Relaxed structures from a DFT study of an O vacancy near the interface of SiO2 on 4H-SiC(11-20)

They can include metastable forms and reference structures, such as a clean host or a free molecule. Learned potentials proposed many of the starting structures, and made any amorphous part.

A periodic cell (C160H8O113Si212), relaxed in HSE06:
493
Lattice="10.6618 10.0772 0 -10.6618 10.0772 0 0.455 0.5969 26.1351" pbc="T T T"
C 8.102 12.185 0.54
C -4.241 9.523 0.624
C 6.421 9.495 0.612
Si -7.861 10.226 0.635
Si 2.8 10.227 0.633
C -7.837 12.15 0.596
C -2.556 12.19 0.591
C 2.816 12.15 0.593
Si 4.579 5.179 0.732
C -6.111 7.074 0.668
C 4.556 7.064 0.662
C -0.614 7.226 0.75
Si -4.318 7.621 0.675
Si 6.36 7.581 0.652
Si -2.54 10.293 0.744
Si 8.117 10.278 0.727
Si 4.57 15.262 0.736
Si 1.022 2.633 0.778
C 0.934 4.53 0.791
C -4.327 4.593 0.835
Si -0.74 5.354 0.801
C -9.582 9.511 0.76
C 1.079 9.514 0.761
Si 1.015 12.713 0.782
Si -4.325 12.794 0.804
Si 6.329 12.799 0.781
C 0.944 14.608 0.806
C -4.324 14.653 0.838
Si -0.726 15.429 0.816
C -0.607 17.297 0.756
Si 1.174 7.67 0.902
Si 1.178 17.745 0.907
Si -1.643 2.724 2.147
Si 0.126 0.167 2.232
C 3.686 4.545 2.249
C -3.39 7.106 2.232
C 7.275 7.099 2.229
Si -1.614 7.769 2.246
C -6.987 9.611 2.205
C 3.676 9.61 2.201
C -1.644 9.654 2.249
C 9.015 9.653 2.24
Si -5.213 10.217 2.174
Si 0.128 10.246 2.237
Si 5.453 10.21 2.162
Si -6.968 12.74 2.196
Si 3.696 12.738 2.191
Si -1.639 12.802 2.171
Si -1.614 17.843 2.245
C 0.118 2.051 2.269
C -1.634 4.617 2.28
Si -3.412 5.221 2.322
Si 1.913 5.158 2.298
Si -6.941 7.708 2.259
Si 3.725 7.705 2.252
C -5.21 12.102 2.272
C 0.12 12.129 2.277
C 5.461 12.102 2.263
C 3.689 14.623 2.255
C -1.63 14.694 2.287
Si 1.918 15.234 2.307
Si -3.406 15.296 2.316
C 1.986 7.028 2.38
C 1.988 17.105 2.386
C -4.304 9.612 3.734
C 6.359 9.61 3.729
C -7.871 12.132 3.747
C 2.795 12.131 3.746
C -2.529 12.161 3.742
C 8.133 12.161 3.726
Si 1.011 2.676 3.8
C -4.311 4.566 3.822
C 1.018 4.557 3.825
Si -0.749 5.21 3.815
Si 4.581 5.194 3.787
C -6.046 7.095 3.782
C -0.743 7.11 3.791
C 4.615 7.094 3.778
Si -4.28 7.728 3.774
Si 1.039 7.715 3.83
Si 6.383 7.725 3.767
C -9.633 9.606 3.77
C 1.031 9.605 3.771
Si -7.861 10.24 3.755
Si 2.804 10.239 3.753
Si -2.534 10.269 3.773
Si 8.127 10.268 3.765
Si -4.312 12.754 3.793
Si 1.015 12.753 3.804
Si 6.35 12.752 3.786
C -4.31 14.643 3.82
C 1.02 14.634 3.832
Si -0.747 15.288 3.82
Si 4.581 15.272 3.791
C -0.742 17.189 3.792
Si 1.038 17.793 3.833
Si 0.133 0.165 5.312
C 0.127 2.055 5.33
Si -1.645 2.689 5.295
C -1.642 4.576 5.336
C 3.689 4.569 5.321
Si -3.417 5.204 5.341
Si 1.916 5.199 5.343
C -3.404 7.1 5.315
C 7.257 7.1 5.312
Si -6.96 7.72 5.313
Si -1.635 7.73 5.322
Si 3.703 7.719 5.31
C -6.972 9.609 5.296
C -1.646 9.62 5.308
C 3.691 9.608 5.295
C 9.014 9.622 5.303
Si -5.198 10.24 5.29
Si 0.135 10.241 5.313
Si 5.465 10.239 5.286
C -5.2 12.133 5.321
C 0.129 12.132 5.333
C 5.464 12.132 5.318
Si -6.978 12.757 5.296
Si -1.644 12.767 5.304
Si 3.687 12.756 5.295
C 3.69 14.646 5.324
C -1.641 14.654 5.34
Si -3.417 15.281 5.34
Si 1.917 15.277 5.348
Si -1.636 17.808 5.321
C 1.926 7.095 5.352
C 1.926 17.172 5.355
C -6.073 7.097 6.844
C 4.589 7.097 6.842
Si -4.3 7.724 6.845
Si 6.362 7.724 6.843
C -4.309 9.613 6.833
C 6.353 9.613 6.831
Si -7.863 10.242 6.838
Si -2.533 10.247 6.844
Si 2.8 10.241 6.837
Si 8.128 10.247 6.841
C -7.867 12.136 6.835
C -2.536 12.141 6.844
C 2.796 12.136 6.834
C 8.126 12.141 6.838
Si 1.018 2.683 6.864
C -4.307 4.572 6.869
C 1.025 4.571 6.874
Si -0.749 5.207 6.864
Si 4.581 5.203 6.855
C -0.743 7.103 6.856
Si 1.032 7.724 6.871
C -9.64 9.613 6.851
C 1.023 9.613 6.852
Si -4.312 12.761 6.858
Si 1.019 12.76 6.866
Si 6.35 12.76 6.855
C -4.307 14.65 6.869
C 1.025 14.649 6.877
Si -0.749 15.285 6.866
Si 4.582 15.28 6.857
C -0.744 17.181 6.856
Si 1.032 17.802 6.872
C 0.126 2.063 8.405
Si -1.648 2.688 8.383
C -1.639 4.576 8.392
C 3.692 4.572 8.39
Si -3.413 5.206 8.396
Si 1.918 5.205 8.404
C -3.408 7.101 8.38
C 1.923 7.101 8.399
C 7.254 7.102 8.379
Si -6.964 7.722 8.376
Si -1.634 7.727 8.387
Si 3.698 7.722 8.374
C -6.976 9.611 8.376
C -1.646 9.616 8.38
C 3.686 9.611 8.375
C 9.015 9.617 8.379
Si -5.201 10.244 8.376
Si 0.13 10.247 8.39
Si 5.461 10.243 8.374
C -5.204 12.138 8.393
C 0.127 12.14 8.407
C 5.459 12.138 8.392
Si -6.981 12.76 8.374
Si -1.648 12.765 8.387
Si 3.682 12.76 8.374
C 3.692 14.649 8.391
C -1.639 14.653 8.393
Si -3.414 15.284 8.396
Si 1.918 15.282 8.406
C 1.923 17.178 8.401
Si -1.635 17.805 8.387
Si 0.129 20.325 8.389
Si 1.013 2.688 9.948
C -4.301 4.575 9.932
C 1.03 4.575 9.941
Si -0.744 5.208 9.92
Si 4.586 5.203 9.924
C -6.067 7.096 9.898
C -0.736 7.103 9.918
C 4.595 7.096 9.897
Si -4.294 7.726 9.912
Si 1.034 7.729 9.929
Si 6.368 7.726 9.911
C -9.648 9.621 9.928
C -4.315 9.616 9.914
C 1.014 9.62 9.929
C 6.347 9.616 9.913
Si -7.871 10.241 9.913
Si -2.539 10.246 9.915
Si 2.792 10.241 9.913
Si 8.123 10.247 9.913
C -7.875 12.134 9.9
C -2.543 12.141 9.922
C 2.787 12.134 9.901
C 8.119 12.141 9.921
Si -4.318 12.763 9.935
Si 1.014 12.765 9.949
Si 6.344 12.763 9.934
C -4.301 14.652 9.932
C 1.031 14.653 9.943
Si -0.743 15.286 9.921
Si 4.586 15.28 9.925
C -0.736 17.18 9.918
Si 1.034 17.806 9.93
C -3.379 7.104 11.438
C 7.283 7.105 11.437
Si -6.956 7.713 11.425
Si 3.706 7.713 11.423
C -6.983 9.603 11.45
C -1.654 9.622 11.448
C 3.679 9.603 11.45
C 9.007 9.623 11.447
Si -5.22 10.252 11.448
Si 5.442 10.252 11.448
Si -6.994 12.757 11.429
Si 3.668 12.757 11.43
C 0.11 2.081 11.508
Si -1.66 2.691 11.457
C -1.627 4.579 11.451
C 3.697 4.562 11.457
Si -3.404 5.207 11.461
Si 1.931 5.21 11.473
C 1.932 7.104 11.456
Si -1.609 7.735 11.453
Si 0.121 10.258 11.469
C -5.219 12.144 11.475
C 5.444 12.144 11.476
C 0.11 12.158 11.509
Si -1.66 12.768 11.458
C 3.697 14.639 11.458
C -1.627 14.656 11.451
Si -3.403 15.285 11.46
Si 1.931 15.287 11.475
C 1.932 17.181 11.457
Si -1.609 17.813 11.453
Si 0.12 20.336 11.468
C -6.01 7.037 12.894
C 4.652 7.036 12.892
Si -4.277 7.741 12.946
Si 6.385 7.741 12.946
C -7.929 12.113 12.906
C 2.733 12.113 12.907
C -4.283 4.571 13.013
C 1.082 4.623 13.044
Si -0.711 5.232 12.962
Si 4.599 5.16 12.998
C -0.705 7.115 12.994
Si 1.076 7.745 13.005
C -4.357 9.631 12.979
C 0.999 9.621 13.002
C 6.304 9.631 12.979
Si -7.897 10.233 12.982
Si -2.578 10.228 12.978
Si 2.765 10.233 12.982
Si 8.083 10.229 12.977
C -2.579 12.125 12.987
C 8.083 12.126 12.988
Si -4.333 12.765 13.029
Si 6.329 12.765 13.03
C -4.283 14.649 13.012
C 1.082 14.7 13.045
Si 4.599 15.237 13
Si -0.71 15.31 12.962
C -0.705 17.192 12.995
Si 1.076 17.823 13.006
C 0.999 19.699 13.001
Si 1.016 2.725 13.057
Si 1.016 12.802 13.058
Si -1.685 2.735 14.433
Si -6.801 7.687 14.39
Si 3.86 7.686 14.388
Si -7.093 12.675 14.426
Si 3.569 12.675 14.428
Si -1.686 12.812 14.43
C -1.626 4.614 14.468
Si -3.376 5.305 14.488
C -3.399 7.165 14.493
C 2.078 7.211 14.525
C 7.262 7.165 14.493
Si -1.639 7.704 14.515
C -6.948 9.528 14.478
C 3.714 9.527 14.478
C -1.674 9.56 14.457
C 8.987 9.56 14.456
Si 0.034 10.221 14.5
Si 10.695 10.222 14.499
C -1.625 14.692 14.467
Si -3.376 15.382 14.487
C 2.078 17.289 14.527
Si -1.64 17.782 14.515
C 0.059 2.043 14.586
C 3.725 4.501 14.581
Si 1.994 5.331 14.589
Si -5.218 10.226 14.566
Si 5.444 10.225 14.567
C -5.306 12.123 14.556
C 0.058 12.119 14.586
C 5.356 12.123 14.557
C 3.725 14.578 14.583
Si 1.994 15.408 14.591
H -2.167 9.936 15.36
H 8.494 9.937 15.359
H -7.785 12.165 15.625
H 2.876 12.164 15.626
O -5.9 7.275 15.725
O 4.76 7.273 15.723
O -4.23 5.013 15.848
O 0.961 5.065 15.814
O -0.961 6.927 15.838
O -7.605 9.485 15.785
O -4.461 9.475 15.818
O 0.561 9.469 15.85
O 3.057 9.483 15.785
O 6.199 9.472 15.819
O -4.231 15.09 15.847
O 0.961 15.143 15.816
O -0.962 17.005 15.838
O 0.56 19.549 15.848
Si -0.644 5.32 15.899
O -5.187 12.772 15.852
O 5.476 12.772 15.853
Si -0.645 15.398 15.899
O 0.333 2.44 15.974
Si -4.366 7.831 15.961
Si 6.293 7.828 15.962
Si 1.784 8.414 15.95
O -2.21 12.426 15.951
O 8.455 12.425 15.956
O 0.33 12.519 15.973
Si -5.671 14.359 15.978
Si 4.991 14.359 15.981
Si 1.783 18.495 15.951
Si -0.976 2.818 16.93
Si -0.981 12.897 16.926
O -1.057 4.436 17.203
O -1.061 14.514 17.202
O 1.66 7.628 17.344
O 1.654 17.715 17.348
O 4.366 4.601 17.418
O -3.723 7.511 17.419
O 6.929 7.505 17.423
O 4.37 14.678 17.422
O -0.978 2.092 18.336
O -0.99 12.167 18.329
Si 1.708 7.809 18.944
Si -3.512 8.139 18.909
Si 7.146 8.127 18.915
Si 1.698 17.901 18.948
O -2.079 8.902 18.983
O 8.579 8.886 18.986
Si -6.12 14.375 18.985
Si 4.541 14.379 18.991
O -4.83 9.052 19.142
O -7.394 8.076 19.24
O 3.275 8.073 19.234
O 5.834 9.046 19.157
O 0.598 8.921 19.341
O -6.699 12.928 19.311
O 4.004 12.912 19.307
O 0.592 19.018 19.345
O -4.56 14.405 19.375
O 6.095 14.451 19.398
O -6.93 10.468 19.607
O 3.72 10.461 19.634
O 1.384 6.486 19.829
O 1.364 16.581 19.83
Si -1.352 2.148 19.903
O 3.741 5.367 19.863
Si -6.273 9.046 19.859
Si 4.387 9.042 19.869
Si -1.347 12.218 19.899
O 3.701 15.426 19.859
Si -0.846 9.235 20.001
Si -0.857 19.312 20.007
O -3.471 7.096 20.132
O 7.192 7.072 20.132
O -2.896 12.554 20.15
O 7.768 12.597 20.137
O 1.701 1.98 20.271
Si -7.368 11.836 20.257
Si 3.307 11.847 20.265
O 1.718 12.097 20.275
O -0.973 10.769 20.447
O 9.649 10.767 20.455
O -0.486 3.226 20.731
O -0.492 13.312 20.715
Si -3.799 13.778 20.658
Si 6.873 13.82 20.669
Si 2.462 5.723 20.776
Si 2.439 15.814 20.779
Si 0.993 2.993 21.311
Si 0.983 13.091 21.314
O 1.767 4.405 21.377
O -2.932 4.914 21.36
O -0.946 8.454 21.402
O -6.089 8.684 21.421
O 4.574 8.666 21.426
O 1.731 14.515 21.401
O -2.949 14.947 21.363
O -0.949 18.519 21.401
Si -3.505 6.401 21.588
Si -3.495 16.444 21.583
O -6.945 11.859 21.812
O 3.732 11.883 21.818
O -4.858 13.315 21.761
O 5.828 13.334 21.776
O 3.014 6.619 22.011
O 3 16.721 22.002
O -5.028 6.393 22.144
O 5.654 6.386 22.165
Si -6.275 7.396 22.381
Si 4.395 7.382 22.389
O -2.606 7.103 22.73
Si -5.668 12.285 22.681
Si 5.01 12.306 22.688
O -2.547 17.081 22.724
O 1.012 2.331 22.796
Si -1.685 8.424 22.83
O 0.985 12.428 22.799
Si -1.677 18.438 22.833
O -4.763 11.013 23.02
O 5.907 11.024 23.017
O 7.979 9.575 23.159
O -2.617 9.696 23.159
O -6.277 7.895 23.913
O 4.388 7.888 23.917
Si 7.195 10.745 23.948
O -0.547 8.303 23.981
Si -3.465 10.816 23.963
O 8.089 12.099 23.96
O -2.682 12.244 23.999
O -6.127 12.991 24.046
O 4.525 13 24.05
O -0.531 18.358 23.978
O -0.621 3.774 24.078
O -0.662 13.876 24.063
Si 0.859 3.141 24.181
Si 0.823 13.246 24.182
O 2.224 4.025 24.366
O 2.205 14.111 24.369
O -3.064 4.557 24.464
Si -2.013 3.301 24.777
Si -2.056 13.498 24.842
Si 3.637 3.663 25.141
Si 3.623 13.749 25.139
Si -6.704 8.345 25.392
Si 3.96 8.341 25.394
Si -0.364 8.993 25.423
O -4.169 10.495 25.414
O 6.487 10.467 25.404
Si -0.357 19.048 25.422
O 4.329 5.082 25.548
Si -2.891 5.787 25.534
O 7.466 7.33 25.489
O -3.212 7.407 25.488
O -6.787 9.982 25.5
O 3.873 9.977 25.501
O -1.504 10.142 25.549
O 9.155 10.105 25.544
Si -2.863 15.749 25.49
O 0.768 2.449 25.646
O 0.969 9.957 25.553
O 0.735 12.555 25.648
O 4.31 15.169 25.557
O 0.969 20.023 25.554
O -1.284 5.644 25.705
O 2.471 7.741 25.721
H -4.597 13.001 25.724
H 6.013 12.966 25.747
O -1.241 15.71 25.7
O 2.473 17.817 25.724
H 1.914 5.526 26.056
H 1.92 15.605 26.069

A periodic cell (C160H8O113Si212, charge -1, net moment 1 μB), relaxed in HSE06:
493
Lattice="10.6618 10.0772 0 -10.6618 10.0772 0 0.455 0.5969 26.1351" pbc="T T T"
C 8.101 12.198 0.55
C -4.245 9.51 0.632
C 6.414 9.532 0.643
Si -7.868 10.225 0.636
Si 2.797 10.228 0.636
C -7.84 12.148 0.596
C -2.534 12.141 0.632
C 2.816 12.152 0.6
Si 4.599 5.183 0.717
C -6.114 7.072 0.67
C 4.569 7.076 0.667
Si -4.321 7.619 0.682
Si 6.382 7.619 0.671
Si 8.113 10.291 0.739
Si 4.563 15.262 0.738
Si 1.023 2.63 0.781
C 0.933 4.525 0.795
C -4.333 4.594 0.843
Si -0.738 5.348 0.809
C -0.607 7.213 0.759
C -9.589 9.507 0.763
C 1.078 9.508 0.766
Si -2.54 10.28 0.764
Si 1.007 12.71 0.783
Si -4.287 12.814 0.763
Si 6.325 12.801 0.791
C 0.916 14.606 0.789
C -4.316 14.667 0.788
Si -0.783 15.415 0.759
C -0.62 17.292 0.754
Si 1.181 7.665 0.904
Si 1.162 17.739 0.901
Si 0.123 0.164 2.234
Si -1.642 2.726 2.152
C 3.689 4.55 2.243
C -3.389 7.1 2.238
C -6.989 9.612 2.204
C 3.673 9.613 2.207
C 9.014 9.654 2.246
Si -5.212 10.23 2.165
Si 0.126 10.24 2.24
Si 5.447 10.224 2.172
Si -6.954 12.745 2.187
Si 3.69 12.742 2.195
Si -1.647 12.788 2.169
Si -1.622 17.838 2.244
C 0.117 2.05 2.272
C -1.636 4.616 2.289
Si -3.414 5.22 2.327
Si 1.92 5.157 2.296
C 7.273 7.104 2.254
Si -6.948 7.709 2.257
Si 3.731 7.705 2.25
Si -1.609 7.759 2.254
C -1.638 9.632 2.263
C -5.199 12.112 2.254
C 0.121 12.122 2.284
C 5.454 12.114 2.275
C 3.675 14.626 2.253
C -1.639 14.685 2.27
Si 1.896 15.234 2.292
Si -3.415 15.292 2.271
C 1.99 7.027 2.385
C 1.981 17.104 2.383
C -4.305 9.612 3.733
C 6.355 9.614 3.736
C -7.867 12.133 3.743
C 8.13 12.162 3.731
Si 1.015 2.675 3.799
C -4.316 4.568 3.827
C 1.02 4.556 3.827
Si -0.746 5.206 3.819
Si 4.584 5.194 3.778
C -6.05 7.095 3.781
C -0.739 7.103 3.8
C 4.615 7.095 3.784
Si -4.282 7.73 3.771
Si 1.042 7.713 3.831
Si 6.384 7.724 3.773
C -9.633 9.606 3.773
C 1.031 9.602 3.778
Si -7.861 10.242 3.751
Si 2.802 10.239 3.755
Si -2.533 10.268 3.773
Si 8.125 10.267 3.767
C 2.793 12.131 3.752
C -2.529 12.158 3.754
Si -4.31 12.758 3.776
Si 1.012 12.751 3.803
Si 6.347 12.756 3.792
C -4.31 14.647 3.805
C 1.013 14.633 3.827
Si -0.758 15.285 3.799
Si 4.573 15.273 3.787
C -0.744 17.188 3.793
Si 1.034 17.792 3.829
Si 0.133 0.164 5.31
C 0.127 2.055 5.331
Si -1.646 2.688 5.296
C -1.643 4.575 5.34
C 3.691 4.57 5.319
Si -3.419 5.205 5.341
Si 1.918 5.198 5.341
C -3.406 7.101 5.317
C 7.256 7.101 5.322
Si -6.962 7.721 5.309
Si -1.634 7.729 5.323
Si 3.704 7.719 5.309
C -6.972 9.61 5.296
C -1.646 9.618 5.313
C 3.69 9.609 5.299
C 9.014 9.621 5.307
Si -5.197 10.243 5.284
Si 0.133 10.241 5.314
Si 5.464 10.24 5.288
C -5.199 12.134 5.317
C 0.127 12.131 5.337
C 5.462 12.133 5.325
Si -6.975 12.758 5.29
Si -1.648 12.767 5.303
Si 3.684 12.756 5.296
C 3.686 14.647 5.324
C -1.643 14.655 5.333
Si -3.42 15.281 5.325
Si 1.911 15.276 5.339
Si -1.637 17.806 5.318
C 1.927 7.093 5.357
C 1.925 17.172 5.354
C -6.074 7.098 6.844
C 4.589 7.097 6.845
Si -4.301 7.726 6.843
Si 6.362 7.723 6.845
C -4.31 9.614 6.834
C 6.352 9.613 6.836
Si -7.863 10.243 6.834
Si -2.534 10.248 6.844
Si 2.799 10.241 6.837
Si 8.127 10.246 6.841
C -7.867 12.136 6.834
C -2.536 12.141 6.848
C 2.795 12.136 6.838
C 8.125 12.14 6.841
Si 1.019 2.683 6.862
C -4.308 4.573 6.872
C 1.025 4.571 6.875
Si -0.749 5.206 6.864
Si 4.582 5.202 6.85
C -0.744 7.102 6.86
Si 1.032 7.724 6.871
C -9.64 9.613 6.852
C 1.022 9.612 6.855
Si -4.313 12.761 6.851
Si 1.017 12.76 6.864
Si 6.349 12.761 6.857
C 1.023 14.649 6.875
C -4.307 14.65 6.864
Si -0.752 15.285 6.857
Si 4.579 15.28 6.854
C -0.744 17.181 6.857
Si 1.031 17.802 6.869
C 0.126 2.063 8.406
Si -1.649 2.688 8.383
C -1.64 4.576 8.394
C 3.692 4.572 8.389
Si -3.414 5.207 8.395
Si 1.918 5.205 8.402
C -3.408 7.102 8.381
C 1.923 7.1 8.402
C 7.254 7.101 8.382
Si -6.965 7.723 8.373
Si -1.634 7.728 8.387
Si 3.698 7.722 8.373
C -6.976 9.611 8.376
C -1.647 9.616 8.383
C 3.686 9.611 8.378
C 9.015 9.617 8.381
Si -5.201 10.245 8.372
Si 0.129 10.247 8.389
Si 5.461 10.243 8.374
C -5.204 12.139 8.392
C 0.126 12.14 8.409
C 5.458 12.138 8.395
Si -6.98 12.761 8.371
Si -1.649 12.766 8.385
Si 3.681 12.76 8.373
C 3.691 14.649 8.391
C -1.639 14.654 8.391
Si -3.414 15.283 8.39
Si 1.916 15.282 8.402
C 1.923 17.178 8.4
Si -1.635 17.804 8.385
Si 0.129 20.324 8.387
Si 1.014 2.688 9.946
C -4.301 4.575 9.934
C 1.031 4.576 9.942
Si -0.743 5.208 9.919
Si 4.586 5.202 9.921
C -6.067 7.097 9.898
C -0.736 7.103 9.92
C 4.594 7.096 9.899
Si -4.294 7.727 9.91
Si 1.035 7.729 9.929
Si 6.368 7.726 9.91
C -9.648 9.621 9.929
C -4.315 9.617 9.914
C 1.014 9.62 9.931
C 6.347 9.616 9.915
Si -7.87 10.242 9.911
Si -2.539 10.247 9.914
Si 2.791 10.241 9.913
Si 8.123 10.246 9.913
C -7.875 12.134 9.9
C -2.543 12.142 9.924
C 2.787 12.134 9.902
C 8.119 12.141 9.922
Si -4.318 12.763 9.932
Si 1.013 12.765 9.948
Si 6.344 12.763 9.934
C -4.301 14.652 9.931
C 1.03 14.653 9.942
Si -0.744 15.286 9.917
Si 4.586 15.28 9.923
C -0.736 17.181 9.918
Si 1.034 17.806 9.928
C -3.379 7.105 11.438
C 7.283 7.105 11.438
Si -6.955 7.713 11.423
Si 3.707 7.713 11.424
C -6.983 9.603 11.45
C -1.654 9.623 11.449
C 9.008 9.623 11.448
Si -5.22 10.252 11.446
Si 5.442 10.252 11.447
Si -6.994 12.757 11.428
Si 3.668 12.757 11.429
C 0.11 2.081 11.508
Si -1.66 2.691 11.456
C -1.627 4.579 11.451
C 3.697 4.562 11.457
Si -3.404 5.208 11.46
Si 1.932 5.21 11.473
C 1.932 7.104 11.458
Si -1.609 7.736 11.453
C 3.679 9.603 11.451
Si 0.121 10.259 11.468
C -5.219 12.144 11.475
C 5.444 12.144 11.477
C 0.11 12.158 11.509
Si -1.66 12.769 11.457
C 3.697 14.639 11.458
C -1.627 14.657 11.45
Si -3.404 15.285 11.458
Si 1.931 15.287 11.472
C 1.932 17.181 11.456
Si -1.609 17.813 11.452
Si 0.12 20.336 11.467
C -6.009 7.037 12.893
C 4.653 7.037 12.894
Si -4.276 7.741 12.946
Si 6.386 7.741 12.945
C -7.929 12.113 12.907
C 2.733 12.113 12.908
C -4.283 4.572 13.013
C 1.082 4.623 13.044
Si -0.71 5.233 12.961
Si 4.599 5.159 12.998
C -0.705 7.116 12.995
Si 1.077 7.746 13.006
C -4.357 9.632 12.979
C 1 9.622 13.002
C 6.305 9.632 12.979
Si -7.896 10.234 12.98
Si -2.578 10.229 12.977
Si 2.766 10.233 12.982
Si 8.084 10.228 12.977
C -2.579 12.126 12.988
C 8.083 12.126 12.988
Si -4.333 12.765 13.028
Si 6.329 12.765 13.03
C -4.283 14.649 13.012
C 1.082 14.7 13.044
Si 4.599 15.237 12.998
Si -0.71 15.31 12.96
C -0.704 17.192 12.994
Si 1.076 17.823 13.004
C 0.999 19.699 13.001
Si 1.016 2.725 13.056
Si 1.016 12.802 13.057
Si -1.685 2.736 14.431
Si -6.801 7.687 14.388
Si 3.862 7.687 14.389
Si -7.092 12.675 14.426
Si 3.569 12.676 14.427
Si -1.685 12.812 14.432
C -1.625 4.616 14.467
Si -3.376 5.306 14.487
C -3.4 7.166 14.494
C 2.079 7.212 14.527
C 7.263 7.165 14.492
Si -1.64 7.706 14.515
C -6.948 9.528 14.476
C 3.714 9.528 14.478
C -1.675 9.561 14.457
C 8.988 9.56 14.457
Si 0.034 10.222 14.5
Si 10.696 10.221 14.499
C -1.625 14.692 14.467
Si -3.376 15.382 14.486
C 2.079 17.288 14.524
Si -1.639 17.781 14.514
C 0.059 2.043 14.586
C 3.726 4.5 14.583
Si 1.995 5.331 14.589
Si -5.218 10.226 14.564
Si 5.444 10.226 14.565
C -5.305 12.123 14.556
C 0.059 12.12 14.586
C 5.356 12.123 14.557
C 3.726 14.578 14.582
Si 1.994 15.408 14.588
H -2.168 9.938 15.36
H 8.495 9.936 15.36
H -7.784 12.166 15.626
H 2.878 12.166 15.627
O -5.901 7.275 15.724
O 4.763 7.276 15.725
O -4.23 5.013 15.848
O 0.961 5.066 15.815
O -0.961 6.929 15.838
O -7.604 9.485 15.783
O -4.463 9.474 15.818
O 0.562 9.47 15.849
O 3.058 9.485 15.785
O 6.201 9.475 15.818
O -4.23 15.089 15.847
O 0.961 15.142 15.814
O -0.96 17.004 15.837
O 0.562 19.546 15.848
Si -0.644 5.323 15.898
O -5.185 12.77 15.852
O 5.476 12.772 15.852
Si -0.644 15.397 15.899
Si 1.785 18.492 15.95
O 0.331 2.443 15.973
Si -4.367 7.831 15.964
Si 6.298 7.831 15.961
Si 1.785 8.416 15.953
O -2.207 12.425 15.954
O 8.454 12.428 15.953
O 0.332 12.519 15.973
Si -5.67 14.357 15.982
Si 4.991 14.359 15.981
Si -0.978 2.822 16.928
Si -0.977 12.896 16.93
O -1.06 4.44 17.201
O -1.058 14.513 17.202
O 1.66 7.633 17.348
O 1.662 17.703 17.341
O 4.371 4.594 17.423
O -3.729 7.51 17.423
O 6.945 7.509 17.415
O 4.367 14.679 17.42
O -0.981 2.098 18.332
O -0.98 12.165 18.331
Si 1.706 7.819 18.949
Si -3.514 8.131 18.918
Si 7.159 8.119 18.915
Si 1.71 17.892 18.942
O -2.078 8.887 18.989
O 8.588 8.888 18.992
Si -6.116 14.375 18.994
Si 4.539 14.379 18.99
O -7.384 8.079 19.224
O 3.272 8.088 19.235
O 5.843 9.032 19.157
O -4.825 9.053 19.151
O 0.594 8.931 19.341
O -6.678 12.921 19.318
O 3.948 12.937 19.313
O 0.602 19.009 19.329
O -4.559 14.421 19.387
O 6.098 14.403 19.379
O -6.931 10.466 19.621
O 3.759 10.478 19.61
O 1.382 6.497 19.831
O 1.384 16.571 19.827
Si -1.343 2.147 19.902
O 3.724 5.363 19.857
Si -6.271 9.044 19.865
Si 4.396 9.048 19.868
Si -1.344 12.222 19.902
O 3.74 15.456 19.859
Si -0.849 9.232 20.01
Si -0.839 19.312 20.005
O 7.205 7.05 20.111
O -3.479 7.082 20.135
O -2.89 12.573 20.136
O 7.773 12.57 20.146
O 1.715 1.998 20.276
Si -7.356 11.839 20.272
Si 3.301 11.838 20.269
O 1.707 12.045 20.29
O -0.992 10.766 20.45
O 9.682 10.771 20.442
O -0.482 3.233 20.722
O -0.478 13.307 20.714
Si -3.793 13.789 20.668
Si 6.869 13.792 20.665
Si 2.458 5.732 20.782
Si 2.46 15.804 20.776
Si 0.994 3.002 21.316
O -2.94 4.893 21.345
Si 0.993 13.069 21.32
O 1.757 4.42 21.388
O -0.938 8.447 21.408
O -6.091 8.668 21.422
O 4.565 8.687 21.429
O 1.77 14.481 21.366
O -2.943 14.954 21.372
O -0.909 18.54 21.407
Si -3.5 6.38 21.592
Si -3.493 16.452 21.583
O -6.933 11.857 21.825
O 3.734 11.865 21.818
O -4.851 13.307 21.76
O 5.82 13.316 21.77
O 3.012 6.635 22.007
O 3.007 16.704 22.009
O 5.644 6.402 22.128
O -5.019 6.388 22.158
Si -6.272 7.386 22.391
Si 4.396 7.396 22.39
O -2.573 7.056 22.723
Si -5.653 12.283 22.696
Si 5.006 12.293 22.697
O -2.549 17.136 22.684
O 1.003 2.334 22.795
Si -1.678 8.395 22.838
O 0.998 12.418 22.803
Si -1.666 18.469 22.83
O -4.751 11.01 23.032
O 5.905 11.017 23.035
O 8.003 9.617 23.145
O -2.646 9.634 23.16
O -6.279 7.891 23.917
O 4.389 7.898 23.915
O -0.539 8.285 23.988
Si -3.451 10.784 23.975
Si 7.201 10.75 23.968
O 8.077 12.117 23.968
O -2.611 12.159 24.013
O -6.128 12.998 24.048
O 4.521 13.001 24.049
O -0.525 18.383 23.975
O -0.623 3.777 24.082
O -0.661 13.846 24.083
Si 0.855 3.141 24.186
Si 0.815 13.23 24.193
O 2.22 4.02 24.363
O 2.201 14.102 24.369
O -3.068 4.565 24.468
Si -2.016 3.311 24.787
Si -2.087 13.486 24.861
Si 3.636 3.668 25.144
Si 3.615 13.747 25.142
Si -2.956 15.793 25.308
Si -6.709 8.345 25.396
Si 3.973 8.344 25.401
Si -0.364 8.977 25.434
O -4.176 10.448 25.415
O 6.487 10.482 25.423
Si -0.385 19.049 25.433
Si -2.895 5.788 25.543
O -3.215 7.405 25.492
O 7.565 7.487 25.548
O -6.797 9.98 25.499
O 3.872 9.982 25.503
O 9.149 10.134 25.548
O 0.762 2.448 25.649
O 4.295 5.093 25.556
O 0.966 9.943 25.559
O -1.516 10.102 25.572
O 4.309 15.166 25.556
O 0.954 20.017 25.562
O -1.288 5.639 25.716
O 2.482 7.74 25.726
O 0.761 12.523 25.652
H -4.596 12.944 25.732
O -1.299 15.73 25.652
O 2.47 17.814 25.724
H 6.011 12.967 25.758
H 1.912 5.522 26.06
H 1.902 15.594 26.054
